Relaxed point defects in AgZnInSe3 (C2221)

Each is one defect in a periodic cell, named by the atoms that it adds and removes. Nearby atoms may have rearranged, and its site needn't be the most stable one. Unless it was free, the lattice is the bulk crystal's, which may come from another functional.

One Se vacancy (Ag8In8Se23Zn8, charge +2), loosely relaxed in r2SCAN:
47
Lattice="8.8829 -2.9861 -5.9144 8.8829 -2.9861 5.9144 -8.8829 -8.9582 0" pbc="T T T"
Se 5.746 -7.473 -4.342
Se 8.869 -4.612 -4.345
In 7.422 -8.976 -3.006
In 7.329 -2.981 -2.98
Ag 10.517 -6.115 -2.903
Zn 4.396 -5.908 -2.94
Ag 1.251 -8.559 -2.64
Zn 4.772 -12.322 -2.513
Se 5.741 -10.372 -1.558
Se 0.043 -10.518 -1.514
Se 8.843 -7.46 -1.456
Se -3.055 -7.417 -1.511
Se 0.025 -4.471 -1.506
Se 5.779 -4.453 -1.509
Se 3.176 -7.441 -1.438
Se 11.962 -4.579 -1.373
Se 3.249 -1.35 -1.369
Zn -4.024 -5.511 -0.384
In 1.059 -0.523 -0.426
Ag 7.165 -12.008 -0.1
In 1.543 -11.965 0.038
Ag -1.498 -8.965 -0.045
Zn 4.471 -8.937 0.038
In 10.42 -8.913 0.019
In 1.553 -5.968 -0.016
Ag 7.255 -5.962 0.015
Ag -1.628 -3.038 -0.015
Zn 4.476 -3.02 0.015
Zn 13.339 -6.05 0.063
Se 8.84 -10.52 1.338
Se 3.118 -10.441 1.422
Se 3.131 -4.477 1.411
Se 5.742 -13.451 1.519
Se -3.128 -10.394 1.467
Se 0.052 -7.496 1.462
Se 5.772 -7.473 1.52
Se 11.944 -7.444 1.52
Se 8.897 -4.531 1.483
In 7.298 -3.011 2.838
Zn 4.453 -11.837 2.902
In 7.423 -8.959 2.875
Zn 4.432 -5.923 2.915
Ag 1.609 -8.998 2.974
Ag 10.531 -5.821 3.112
Se -0.055 -10.475 4.366
Se 3.082 -7.377 4.396
Se 5.778 -4.464 4.39

One Se vacancy (Ag8In8Se23Zn8, charge -2), relaxed in r2SCAN:
47
Lattice="8.8829 -2.9861 -5.9144 8.8829 -2.9861 5.9144 -8.8829 -8.9582 0" pbc="T T T"
Se 5.821 -7.484 -4.357
Se 8.855 -4.533 -4.445
Se 3.032 -10.346 -4.349
Ag 1.059 -8.3 -3.578
Zn 4.424 -5.915 -2.965
In 7.337 -2.953 -2.98
Zn 4.433 -11.871 -2.916
In 7.426 -8.93 -2.874
Ag 10.429 -6.059 -2.871
Se 0.112 -10.333 -1.691
Se -0.158 -4.738 -1.709
Se 3.004 -7.499 -1.607
Se 5.819 -4.454 -1.468
Se 11.987 -4.444 -1.456
Se 5.881 -10.484 -1.414
Se -3.223 -7.527 -1.413
Se 3.012 -1.506 -1.44
Se 9.02 -7.647 -1.306
In 1.511 -11.856 -0.054
Ag -1.507 -9.007 -0.078
Zn 4.449 -8.902 -0.076
In 1.474 -5.97 -0.119
Ag -1.551 -3.104 -0.13
Zn -4.436 -5.966 0.014
Ag 7.378 -6.046 0.019
Zn 13.365 -5.943 0.027
Zn 4.441 -2.968 0.008
In -7.338 -8.913 0.089
In 10.439 -9.442 0.344
Ag 7.673 -11.446 0.575
Se 3.094 -10.426 1.43
Se 12.056 -7.455 1.411
Se 3.074 -4.512 1.387
Se 5.803 -13.358 1.482
Se -3.115 -10.413 1.516
Se 5.797 -7.558 1.466
Se 0.021 -7.469 1.482
Se 8.881 -4.367 1.496
In 7.355 -9.601 2.606
Zn 4.496 -6.006 2.845
Zn 4.38 -11.953 2.996
Ag 10.396 -6.104 2.951
In 7.371 -2.876 3.039
Ag 1.606 -8.944 3.076
Se 3.268 -7.426 4.408
Se 5.786 -4.447 4.368
Se -0.064 -10.303 4.639

One Se vacancy (Ag8In8Se23Zn8, charge +1, atomic moments summing to 0.7 μB), relaxed in r2SCAN:
47
Lattice="8.8829 -2.9861 -5.9144 8.8829 -2.9861 5.9144 -8.8829 -8.9582 0" pbc="T T T"
Se 5.796 -7.432 -4.388
Se 8.93 -4.545 -4.193
In 7.432 -8.952 -3.014
Ag 10.558 -6.127 -2.876
Zn 4.417 -5.924 -2.942
In 7.331 -3.003 -2.935
Ag 1.222 -8.581 -2.624
Zn 4.809 -12.338 -2.487
Se 5.722 -10.333 -1.586
Se -3.069 -7.41 -1.525
Se 0.032 -4.488 -1.543
Se 5.759 -4.474 -1.48
Se -0.013 -10.476 -1.444
Se 3.167 -7.453 -1.45
Se 8.863 -7.477 -1.436
Se 11.986 -4.576 -1.345
Se 3.271 -1.257 -1.29
In 0.668 -0.926 -0.753
Zn -4.027 -5.522 -0.384
Ag 7.14 -11.999 -0.152
In 1.538 -11.947 0.023
Ag -1.549 -8.905 0.017
Zn 4.464 -8.93 0.046
In 10.423 -8.936 0.038
In 1.548 -5.958 -0.032
Ag 7.288 -5.958 0.025
Zn 4.425 -2.992 -0.049
Ag -1.512 -2.915 0.019
Zn 13.377 -6.055 0.074
Se 8.829 -10.539 1.337
Se 3.149 -10.466 1.421
Se 3.135 -4.481 1.398
Se 5.782 -13.46 1.518
Se -3.165 -10.397 1.464
Se 0.075 -7.477 1.477
Se 5.777 -7.468 1.522
Se 11.96 -7.455 1.52
Se 8.909 -4.509 1.478
In 7.325 -2.926 2.838
Zn 4.441 -11.929 2.917
In 7.418 -8.978 2.875
Zn 4.434 -5.914 2.919
Ag 1.627 -9.035 2.966
Ag 10.618 -5.781 3.111
Se -0.061 -10.425 4.369
Se 3.083 -7.382 4.397
Se 5.787 -4.45 4.37

One Se vacancy (Ag8In8Se23Zn8, charge -1, atomic moments summing to 0.7 μB), relaxed in r2SCAN:
47
Lattice="8.8829 -2.9861 -5.9144 8.8829 -2.9861 5.9144 -8.8829 -8.9582 0" pbc="T T T"
Se 3.049 -10.322 -4.369
Se 5.83 -7.491 -4.359
Se 8.872 -4.546 -4.44
Ag 1.044 -8.305 -3.56
Zn 4.427 -5.932 -2.958
In 7.341 -2.96 -2.995
Zn 4.431 -11.868 -2.904
In 7.423 -8.952 -2.88
Ag 10.45 -6.077 -2.882
Se 0.101 -10.318 -1.707
Se -0.128 -4.705 -1.694
Se 2.998 -7.511 -1.62
Se -3.162 -7.532 -1.489
Se 5.817 -4.456 -1.482
Se 11.976 -4.446 -1.459
Se 5.892 -10.488 -1.391
Se 3.028 -1.498 -1.439
Se 8.998 -7.632 -1.297
In 1.504 -11.847 -0.066
Ag -1.517 -9.019 -0.06
Zn 4.44 -8.921 -0.076
In 1.487 -5.988 -0.105
Ag -1.553 -3.088 -0.115
Zn -4.383 -5.989 0.002
Zn 13.34 -5.957 0.014
Zn 4.446 -2.974 0.006
In -7.334 -8.916 0.09
Ag 7.354 -6.026 0.052
In 10.379 -9.376 0.286
Ag 7.723 -11.418 0.565
Se 3.089 -10.429 1.426
Se 12.013 -7.496 1.42
Se 3.094 -4.538 1.393
Se 5.815 -13.356 1.458
Se -3.13 -10.407 1.52
Se 5.797 -7.58 1.489
Se 0.02 -7.479 1.481
Se 8.872 -4.347 1.492
In 7.425 -9.488 2.641
Ag 10.4 -6.059 2.936
Zn 4.476 -6.019 2.897
Zn 4.38 -11.971 2.969
In 7.356 -2.867 3.041
Ag 1.584 -8.978 3.057
Se 5.775 -4.455 4.38
Se 3.212 -7.468 4.459
Se -0.071 -10.305 4.654

One In vacancy (Ag8In7Se24Zn8, charge -3), relaxed in r2SCAN:
47
Lattice="8.8829 -2.9861 -5.9144 8.8829 -2.9861 5.9144 -8.8829 -8.9582 0" pbc="T T T"
Se 3 -10.605 -4.63
Se 9.029 -4.271 -4.588
Se 5.778 -7.469 -4.417
Zn 4.334 -11.832 -3.073
Ag 10.374 -5.833 -3.051
In 7.438 -3.109 -3.053
Ag 1.71 -9.097 -3.016
Zn 4.434 -5.972 -2.956
In 7.34 -8.952 -2.944
Se -0.031 -10.45 -1.48
Se 5.758 -10.443 -1.509
Se -3.14 -7.457 -1.536
Se 8.92 -7.464 -1.496
Se 5.774 -4.475 -1.526
Se 12.009 -4.452 -1.455
Se -0.01 -4.425 -1.504
Se 3.076 -7.444 -1.447
Se 3.018 -1.332 -1.292
Ag 7.366 -12.047 -0.124
Zn 4.403 -2.89 -0.144
In 1.517 -11.944 -0.006
Ag -1.634 -8.961 0.024
Zn 4.433 -8.973 0
In 10.416 -9.003 0.003
Ag 7.303 -5.972 0.009
Zn 13.38 -5.965 -0.016
In 1.513 -5.911 0.007
Zn -4.488 -6.079 0.123
Ag -1.506 -2.859 0.143
Se 11.984 -7.477 1.438
Se 3.119 -4.454 1.432
Se 5.788 -13.464 1.513
Se -3.15 -10.489 1.52
Se 3.112 -10.476 1.457
Se 8.875 -10.486 1.49
Se 0.012 -7.456 1.486
Se 5.754 -7.483 1.515
Se 8.878 -4.475 1.491
Zn 4.351 -12.112 3.026
In 7.352 -8.978 2.983
Zn 4.404 -5.937 2.968
Ag 10.618 -5.854 3.04
In 7.422 -2.839 3.015
Ag 1.486 -9.069 3.067
Se 5.792 -4.464 4.379
Se 3.126 -7.474 4.465
Se 0.112 -10.632 4.563

One In vacancy (Ag8In7Se24Zn8, charge -2, atomic moments summing to 0.7 μB), relaxed in r2SCAN:
47
Lattice="8.8829 -2.9861 -5.9144 8.8829 -2.9861 5.9144 -8.8829 -8.9582 0" pbc="T T T"
Se 3.033 -10.626 -4.645
Se 9.018 -4.228 -4.637
Se 5.77 -7.476 -4.417
Zn 4.354 -11.864 -3.068
Ag 1.681 -9.102 -3.06
Ag 10.385 -5.831 -3.113
In 7.416 -3.069 -3.071
Zn 4.433 -5.971 -2.954
In 7.336 -8.958 -2.938
Se -0.024 -10.452 -1.499
Se 5.743 -10.454 -1.507
Se 3.079 -7.475 -1.472
Se -3.117 -7.448 -1.531
Se 8.917 -7.429 -1.526
Se 5.791 -4.467 -1.541
Se 11.986 -4.452 -1.474
Se -0.014 -4.443 -1.461
Se 3.056 -1.327 -1.284
Ag 7.362 -12.05 -0.146
Zn 4.432 -2.907 -0.123
In 1.511 -11.944 -0.005
Ag -1.625 -8.967 0.016
Zn 4.429 -8.974 0.015
In 10.413 -8.954 0.002
In 1.52 -5.959 0.011
Ag 7.305 -5.967 0.013
Zn 13.358 -5.951 -0.021
Zn -4.477 -6.07 0.1
Ag -1.515 -2.862 0.175
Se 3.126 -4.471 1.414
Se 5.772 -13.431 1.497
Se -3.126 -10.499 1.527
Se 3.099 -10.48 1.474
Se 8.87 -10.467 1.46
Se 0.007 -7.491 1.512
Se 5.757 -7.48 1.511
Se 11.983 -7.445 1.463
Se 8.881 -4.472 1.509
Zn 4.381 -12.061 3.033
In 7.363 -8.965 2.974
Zn 4.402 -5.949 2.964
In 7.399 -2.888 3.041
Ag 1.501 -9.07 3.1
Ag 10.576 -5.856 3.077
Se 5.775 -4.481 4.404
Se 3.12 -7.46 4.487
Se 0.108 -10.661 4.603

One interstitial Se atom (Ag8In8Se25Zn8, charge -2), loosely relaxed in r2SCAN:
49
Lattice="8.8829 -2.9861 -5.9144 8.8829 -2.9861 5.9144 -8.8829 -8.9582 0" pbc="T T T"
Se 3.102 -10.548 -4.377
Se 5.724 -7.489 -4.418
Se 8.926 -4.823 -4.134
In 7.236 -2.915 -3.318
Zn 4.511 -11.998 -2.977
In 7.418 -8.912 -3.042
Zn 4.448 -5.861 -3.009
Ag 1.582 -9.04 -2.876
Ag 10.694 -6.191 -2.796
Se -0.163 -10.493 -1.594
Se 5.836 -10.375 -1.62
Se 3.088 -7.321 -1.587
Se 5.866 -4.466 -1.589
Se -3.337 -7.484 -1.535
Se -0.049 -4.423 -1.539
Se 12.03 -4.426 -1.46
Se 8.887 -7.524 -1.425
Se 3.135 -1.741 -0.993
Zn 4.51 -8.809 -0.264
In 1.474 -11.878 -0.083
Ag -1.813 -9.061 -0.105
In 1.529 -5.884 -0.069
Se 7.822 -13.966 -0.018
Ag 7.292 -5.955 0.024
Zn 13.411 -5.874 0.005
In 10.382 -8.987 0.103
Zn -4.49 -6.046 0.071
Ag -1.596 -2.939 0.054
In -7.503 -9.096 0.238
Zn 4.696 -3.142 0.161
Ag 6.779 -11.621 0.425
Se 3.125 -10.227 1.065
Se -0.107 -7.434 1.256
Se 11.993 -7.423 1.411
Se 8.927 -4.521 1.436
Se 5.763 -7.498 1.494
Se 3.203 -4.639 1.485
Se 8.844 -10.466 1.586
Se -2.894 -10.584 1.718
Se 5.19 -13.257 1.826
Ag 1.697 -8.589 2.657
In 7.245 -9.003 3.032
Ag 10.594 -5.859 3.037
Zn 4.468 -6.052 3.052
Zn 3.657 -11.872 3.174
In 7.737 -2.936 3.302
Se 1.399 -10.958 3.747
Se 5.776 -4.487 4.386
Se 3.085 -7.462 4.555

One interstitial Se atom (Ag8In8Se25Zn8, charge -1, atomic moments summing to 0.7 μB), loosely relaxed in r2SCAN:
49
Lattice="8.8829 -2.9861 -5.9144 8.8829 -2.9861 5.9144 -8.8829 -8.9582 0" pbc="T T T"
Se 3.097 -10.539 -4.407
Se 5.722 -7.49 -4.394
Se 8.935 -4.753 -4.215
In 7.308 -2.977 -3.18
Zn 4.456 -11.996 -2.954
In 7.383 -8.942 -3.006
Zn 4.424 -5.916 -2.97
Ag 1.608 -9.053 -2.869
Ag 10.634 -6.167 -2.807
Se 5.765 -10.377 -1.581
Se 5.838 -4.495 -1.563
Se -0.104 -10.499 -1.535
Se -3.279 -7.469 -1.51
Se 3.08 -7.371 -1.506
Se -0.051 -4.39 -1.49
Se 8.87 -7.529 -1.43
Se 12.014 -4.46 -1.431
Se 3.158 -1.661 -1.161
Se 7.937 -13.824 -0.215
Ag -1.764 -9.065 -0.085
Zn 4.501 -8.828 -0.142
In 1.449 -11.974 -0.032
Ag 7.251 -6.006 0.014
Zn 13.382 -5.957 -0.002
In 1.513 -5.883 -0.044
In 10.374 -8.988 0.095
Zn -4.48 -6.02 0.071
Zn 4.656 -3.093 0.096
Ag -1.648 -2.925 0.073
In -7.44 -9.088 0.166
Ag 6.843 -11.562 0.42
Se 3.142 -10.37 1.183
Se -0.116 -7.43 1.283
Se 11.987 -7.456 1.439
Se 5.738 -7.49 1.538
Se 3.179 -4.572 1.458
Se 8.859 -4.568 1.455
Se 8.868 -10.449 1.632
Se 5.401 -13.382 1.744
Se -2.977 -10.547 1.671
Ag 1.736 -8.548 2.638
In 7.28 -8.957 3.049
Zn 4.423 -6.004 3.039
Ag 10.551 -5.899 3.004
Zn 3.894 -11.825 3.141
In 7.62 -2.924 3.204
Se 1.256 -10.903 3.656
Se 5.764 -4.484 4.384
Se 3.095 -7.447 4.551

One interstitial Se atom (Ag8In8Se25Zn8, charge -3, atomic moments summing to 0.7 μB), loosely relaxed in r2SCAN:
49
Lattice="8.8829 -2.9861 -5.9144 8.8829 -2.9861 5.9144 -8.8829 -8.9582 0" pbc="T T T"
Se 3.062 -10.538 -4.382
Se 5.72 -7.492 -4.424
Se 8.945 -4.882 -4.136
In 7.28 -2.887 -3.318
Zn 4.492 -11.99 -3.029
In 7.408 -8.904 -3.03
Zn 4.468 -5.849 -3.014
Ag 1.555 -9.015 -2.874
Ag 10.719 -6.197 -2.777
Se -0.114 -10.512 -1.56
Se 5.828 -10.382 -1.624
Se 3.087 -7.304 -1.605
Se 5.884 -4.464 -1.596
Se -0.049 -4.425 -1.55
Se -3.301 -7.469 -1.509
Se 12.074 -4.427 -1.47
Se 8.89 -7.524 -1.415
Se 3.077 -1.817 -0.993
Zn 4.503 -8.793 -0.273
In 1.549 -11.878 -0.068
Ag -1.784 -9.085 -0.11
In 1.526 -5.877 -0.072
Se 7.781 -14.022 0.037
Ag 7.311 -5.928 0.046
Zn 13.46 -5.873 -0.003
Ag -1.608 -2.924 0.03
In 10.389 -8.984 0.115
Zn -4.515 -6.055 0.073
Zn 4.652 -3.181 0.139
In -7.528 -9.135 0.231
Ag 6.734 -11.664 0.428
Se 3.142 -10.186 1.077
Se -0.126 -7.411 1.25
Se 12.005 -7.424 1.408
Se 8.97 -4.485 1.413
Se 5.768 -7.489 1.495
Se 3.2 -4.682 1.5
Se -2.998 -10.577 1.628
Se 8.819 -10.475 1.557
Se 5.131 -13.247 1.86
Ag 1.654 -8.591 2.635
In 7.251 -9.002 3.023
Ag 10.569 -5.86 2.991
Zn 4.457 -6.07 3.093
Zn 3.698 -11.868 3.269
In 7.751 -2.815 3.263
Se 1.534 -10.921 3.815
Se 5.754 -4.493 4.376
Se 3.054 -7.483 4.559

One interstitial In atom (Ag8In9Se24Zn8, charge +3), loosely relaxed in r2SCAN:
49
Lattice="8.8829 -2.9861 -5.9144 8.8829 -2.9861 5.9144 -8.8829 -8.9582 0" pbc="T T T"
Se 3.083 -10.497 -4.468
Se 5.678 -7.447 -4.471
Se 8.847 -4.517 -4.417
In 7.338 -8.986 -3.311
Zn 4.224 -12.177 -3.094
Ag 10.569 -5.841 -3.015
Zn 4.442 -5.946 -2.929
In 7.346 -3.008 -2.943
Ag 1.644 -9.166 -2.81
Se 5.74 -10.363 -1.598
Se 8.913 -7.568 -1.548
Se -3.21 -7.548 -1.463
Se 3.051 -7.421 -1.508
Se 5.778 -4.503 -1.493
Se -0.094 -10.44 -1.435
Se 11.986 -4.479 -1.36
Se 0.073 -4.383 -1.442
Se 3.115 -1.48 -1.412
In 1.419 -11.975 0.003
Ag 7.292 -11.942 0.02
In -7.408 -8.995 0.003
Zn 4.157 -8.999 -0.04
In 7.309 -8.979 0.003
In 10.693 -8.939 0.019
Zn -4.453 -6.021 0.003
In 1.535 -5.961 0.015
Zn 13.426 -5.941 0.032
Ag -1.597 -3.016 0.024
Zn 4.484 -2.999 -0.024
Ag -1.657 -8.944 0.067
Ag 7.224 -6.023 0.053
Se 3.041 -10.535 1.441
Se 0.073 -7.566 1.43
Se 3.11 -4.476 1.443
Se 5.796 -13.427 1.536
Se -3.123 -10.512 1.512
Se 12.07 -7.4 1.501
Se 8.83 -4.541 1.49
Se 8.934 -10.345 1.56
Se 5.703 -7.639 1.587
Zn 4.368 -12.007 2.929
Ag 1.601 -9.039 2.998
Ag 10.516 -5.893 2.951
In 7.358 -2.995 2.969
Zn 4.303 -5.75 3.101
In 7.329 -8.959 3.342
Se 3.158 -7.497 4.397
Se -0.024 -10.442 4.454
Se 5.801 -4.452 4.453

One interstitial In atom (Ag8In9Se24Zn8, charge +1), loosely relaxed in r2SCAN:
49
Lattice="8.8829 -2.9861 -5.9144 8.8829 -2.9861 5.9144 -8.8829 -8.9582 0" pbc="T T T"
Se 3.155 -10.441 -4.457
Se 5.757 -7.459 -4.4
Se 8.907 -4.563 -4.436
In 7.342 -3.027 -3.051
Zn 4.459 -11.92 -2.991
Zn 4.404 -5.965 -2.985
Ag 10.513 -6.045 -2.972
Ag 1.609 -8.957 -2.945
In 7.313 -8.858 -2.882
Se -0.006 -10.491 -1.57
Se -3.214 -7.346 -1.648
Se 5.758 -4.462 -1.576
Se 5.78 -10.441 -1.524
Se 3.131 -7.452 -1.467
Se 8.886 -7.404 -1.452
Se 12.081 -4.529 -1.531
Se 0.001 -4.432 -1.519
Se 3.145 -1.445 -1.44
In 1.572 -12.117 -0.116
Ag -1.839 -8.736 -0.069
In 1.588 -5.891 -0.093
Zn 4.484 -2.981 -0.07
Ag 7.286 -11.894 0.03
Zn 4.481 -8.953 -0.028
In 10.388 -8.915 0.019
Zn -4.412 -5.951 0.019
Zn 13.377 -5.999 -0.015
Ag 7.216 -5.921 -0.014
Ag -1.593 -3.015 0.011
In -7.304 -8.997 0.095
Se 3.147 -10.504 1.368
In 0.016 -10.055 1.438
Se 12.018 -7.465 1.421
Se 3.163 -4.476 1.393
Se 5.762 -13.457 1.467
Se -3.137 -10.5 1.503
Se 8.908 -10.458 1.479
Se 5.765 -7.48 1.472
Se 0.007 -7.258 1.473
Se 8.936 -4.637 1.464
Zn 4.413 -11.98 2.903
In 7.39 -8.919 2.905
Zn 4.434 -5.975 2.882
Ag 10.583 -5.988 3.002
In 7.381 -3.131 2.993
Ag 1.792 -8.979 3.217
Se 5.761 -4.531 4.394
Se 3.185 -7.347 4.53
Se -0.004 -10.504 4.568

One interstitial In atom (Ag8In9Se24Zn8, charge +2, atomic moments summing to 0.7 μB), relaxed in r2SCAN:
49
Lattice="8.8829 -2.9861 -5.9144 8.8829 -2.9861 5.9144 -8.8829 -8.9582 0" pbc="T T T"
Se 3.136 -10.445 -4.468
Se 5.776 -7.464 -4.403
Se 8.904 -4.461 -4.426
Zn 4.481 -11.905 -3.02
Zn 4.423 -5.96 -2.996
Ag 10.447 -6.031 -2.998
In 7.319 -2.998 -2.985
Ag 1.615 -8.947 -2.949
In 7.304 -8.875 -2.869
Se -3.218 -7.362 -1.633
Se 12.143 -4.591 -1.595
Se 0.053 -10.478 -1.494
Se 5.762 -10.447 -1.514
Se 3.139 -7.445 -1.481
Se 5.778 -4.488 -1.542
Se -0.012 -4.433 -1.512
Se 8.885 -7.415 -1.448
Se 3.135 -1.472 -1.45
In 1.687 -12.157 -0.195
Ag -1.773 -8.693 -0.062
In 1.602 -5.888 -0.114
Zn 4.485 -3.009 -0.07
Ag 7.286 -11.892 0.023
In -7.304 -8.969 0.027
Zn 4.476 -8.928 -0.037
In 10.391 -8.931 0.024
Zn -4.408 -5.951 0.034
Zn 13.371 -6.022 0.027
Ag 7.288 -5.916 0.036
Ag -1.536 -3 0.068
Se 3.108 -10.502 1.355
In 0.014 -10.115 1.411
Se 11.99 -7.462 1.448
Se 3.145 -4.467 1.407
Se 5.77 -13.445 1.476
Se -3.067 -10.501 1.49
Se 8.9 -10.47 1.483
Se 5.771 -7.478 1.467
Se 0.033 -7.3 1.484
Se 8.932 -4.469 1.464
Zn 4.406 -11.991 2.922
In 7.381 -8.929 2.91
Zn 4.402 -6.005 2.871
Ag 10.504 -5.957 2.967
Ag 1.763 -8.95 3.135
In 7.262 -3.166 3.079
Se -0.048 -10.478 4.47
Se 3.165 -7.385 4.524
Se 5.715 -4.608 4.452

Se in place of one Ag atom (Ag7In8Se25Zn8, charge +3), relaxed in r2SCAN:
48
Lattice="8.8829 -2.9861 -5.9144 8.8829 -2.9861 5.9144 -8.8829 -8.9582 0" pbc="T T T"
Se 3.081 -10.441 -4.47
Se 5.755 -7.433 -4.44
Se 8.887 -4.446 -4.386
Zn 4.388 -5.953 -2.988
In 7.23 -3.039 -3.003
Zn 4.368 -11.831 -2.928
Ag 1.614 -8.922 -2.936
In 7.229 -8.909 -2.918
Ag 10.476 -5.97 -2.94
Se 5.764 -10.459 -1.483
Se -0.002 -10.435 -1.506
Se 8.9 -7.518 -1.544
Se -3.099 -7.445 -1.523
Se 5.758 -4.52 -1.492
Se 11.996 -4.434 -1.494
Se 3.159 -7.474 -1.437
Se -0.001 -4.417 -1.421
Se 3.092 -1.482 -1.419
In 1.607 -5.929 -0.083
Zn 4.405 -3.052 -0.068
Ag 7.284 -11.948 0.029
Se -1.573 -8.954 -0.015
Zn 4.507 -8.959 0.021
In 10.426 -8.979 -0.013
In -7.383 -8.941 0.005
Ag 7.301 -6.054 -0.029
Zn 13.325 -5.966 -0.04
Ag -1.611 -2.892 0.027
In 1.607 -11.981 0.095
Zn -4.49 -5.907 0.065
Se 11.995 -7.469 1.404
Se 8.894 -4.543 1.428
Se 5.74 -13.451 1.475
Se -3.104 -10.464 1.533
Se 3.175 -10.456 1.485
Se 8.901 -10.488 1.465
Se -0.023 -7.512 1.491
Se 5.797 -7.511 1.545
Se 3.116 -4.495 1.478
Zn 4.384 -12.055 2.942
In 7.49 -8.903 2.922
Ag 1.607 -9.001 2.964
Zn 4.458 -5.98 2.958
Ag 10.506 -5.996 2.958
In 7.477 -3.045 2.984
Se -0.007 -10.411 4.442
Se 3.117 -7.468 4.423
Se 5.77 -4.419 4.357

Se in place of one Ag atom (Ag7In8Se25Zn8, charge +1), loosely relaxed in r2SCAN:
48
Lattice="8.8829 -2.9861 -5.9144 8.8829 -2.9861 5.9144 -8.8829 -8.9582 0" pbc="T T T"
Se 3.095 -10.443 -4.486
Se 8.916 -4.53 -4.468
Se 5.775 -7.459 -4.439
Zn 4.421 -5.986 -2.983
Zn 4.386 -11.885 -2.947
In 7.317 -8.907 -2.926
Ag 10.499 -5.991 -2.936
In 7.448 -3.022 -2.941
Ag 1.539 -9.123 -2.833
Se -3.252 -7.344 -1.595
Se 5.784 -4.502 -1.557
Se 5.782 -10.45 -1.519
Se 3.132 -7.504 -1.485
Se 8.856 -7.415 -1.465
Se -0.014 -4.475 -1.457
Se 12.059 -4.497 -1.478
Se -0.068 -10.497 -1.353
Se 3.123 -1.48 -1.45
In 1.55 -12.009 -0.067
In 1.589 -5.978 -0.084
Zn 4.462 -3.043 -0.102
Ag 7.296 -11.9 0.045
In -7.359 -8.954 -0.005
Zn 4.484 -8.978 -0.011
In 10.383 -8.925 -0.002
Zn 13.403 -5.99 -0.029
Zn -4.529 -5.864 0.025
Ag -1.634 -2.929 -0.031
Ag 7.25 -5.937 0.052
Se -2.061 -8.374 0.414
Se 3.166 -10.54 1.395
Se 12.036 -7.485 1.401
Se 3.123 -4.493 1.409
Se 5.839 -13.511 1.497
Se -3.139 -10.471 1.528
Se 8.956 -10.5 1.509
Se 5.771 -7.516 1.515
Se 8.963 -4.557 1.48
Se 0.074 -7.451 1.572
Zn 4.415 -12.082 2.869
In 7.436 -8.952 2.901
Zn 4.433 -5.971 2.917
In 7.483 -3.017 2.916
Ag 1.708 -9.101 2.97
Ag 10.546 -6.057 2.991
Se 5.792 -4.439 4.303
Se -0.005 -10.418 4.441
Se 3.064 -7.4 4.418

Se in place of one Ag atom (Ag7In8Se25Zn8, charge +2, atomic moments summing to 0.7 μB), relaxed in r2SCAN:
48
Lattice="8.8829 -2.9861 -5.9144 8.8829 -2.9861 5.9144 -8.8829 -8.9582 0" pbc="T T T"
Se 3.11 -10.456 -4.48
Se 5.779 -7.47 -4.449
Se 8.904 -4.478 -4.412
Zn 4.43 -5.977 -3.005
Ag 10.5 -5.988 -2.952
In 7.335 -3.014 -2.954
Zn 4.386 -11.897 -2.934
Ag 1.604 -9.011 -2.905
In 7.303 -8.908 -2.917
Se -3.181 -7.383 -1.594
Se 5.779 -10.459 -1.52
Se -0.01 -10.438 -1.467
Se 3.164 -7.48 -1.471
Se 8.879 -7.447 -1.495
Se 5.772 -4.513 -1.527
Se 12.007 -4.464 -1.473
Se -0.006 -4.436 -1.439
Se 3.112 -1.478 -1.428
In 1.605 -5.952 -0.101
Zn 4.435 -3.059 -0.083
In 1.542 -11.973 0.006
Ag 7.288 -11.912 0.04
Zn 4.5 -8.979 -0.007
In -7.373 -8.946 0.002
In 10.407 -8.941 -0.013
Ag 7.275 -5.978 0.026
Zn 13.354 -5.972 -0.027
Zn -4.503 -5.893 0.026
Ag -1.61 -2.905 0.02
Se -1.907 -8.59 0.264
Se 3.161 -10.496 1.425
Se 12.021 -7.482 1.408
Se 3.119 -4.507 1.437
Se 5.79 -13.48 1.484
Se 8.934 -10.486 1.481
Se 0.044 -7.474 1.525
Se 5.778 -7.515 1.522
Se 8.932 -4.548 1.47
Se -3.144 -10.527 1.556
Zn 4.378 -12.077 2.884
In 7.472 -8.911 2.898
Zn 4.439 -5.989 2.942
Ag 1.654 -9.073 2.976
Ag 10.541 -6.029 2.982
In 7.468 -3.056 2.974
Se -0.018 -10.419 4.449
Se 3.08 -7.441 4.423
Se 5.767 -4.448 4.351

Ag in place of one Se atom (Ag9In8Se23Zn8, charge +1), relaxed in r2SCAN:
48
Lattice="8.8829 -2.9861 -5.9144 8.8829 -2.9861 5.9144 -8.8829 -8.9582 0" pbc="T T T"
Se 3.156 -10.447 -4.549
Se 5.779 -7.467 -4.392
Se 8.879 -4.53 -4.438
Zn 4.426 -11.913 -2.951
In 7.391 -8.922 -2.953
Zn 4.438 -5.928 -2.98
In 7.352 -3.021 -2.968
Ag 10.517 -5.987 -2.937
Ag 1.827 -9.212 -2.751
Se -3.089 -7.418 -1.57
Se -0.066 -10.394 -1.493
Se 5.771 -10.383 -1.508
Se 3.112 -7.393 -1.465
Se -0.022 -4.471 -1.533
Se 5.775 -4.465 -1.502
Se 3.113 -1.468 -1.458
Se 8.903 -7.446 -1.439
Se 11.985 -4.421 -1.449
Ag 7.041 -12.229 -0.234
Zn -4.371 -5.908 -0.05
In 1.508 -11.904 -0.003
In -7.358 -9 0.017
Ag -1.652 -8.89 0.031
Zn 4.45 -8.906 0.004
Ag 7.284 -5.971 0.041
Zn 13.308 -5.968 -0.024
In 1.502 -5.93 -0.008
Ag -1.623 -2.995 -0.029
Zn 4.468 -2.965 -0.013
In 10.337 -8.995 0.09
Se 3.114 -10.435 1.42
Se 11.983 -7.475 1.437
Se 3.125 -4.482 1.422
Ag 8.887 -10.897 1.452
Se -3.129 -10.434 1.519
Se 0.002 -7.454 1.473
Se 5.761 -7.475 1.532
Se 8.872 -4.436 1.48
Se 5.716 -13.467 1.565
In 7.44 -9.005 2.84
Ag 1.661 -8.885 2.928
Ag 10.474 -5.957 2.938
Zn 4.393 -11.892 2.974
Zn 4.416 -5.933 2.97
In 7.357 -2.936 2.966
Se 0.076 -10.395 4.433
Se 5.77 -4.43 4.397
Se 3.107 -7.409 4.501
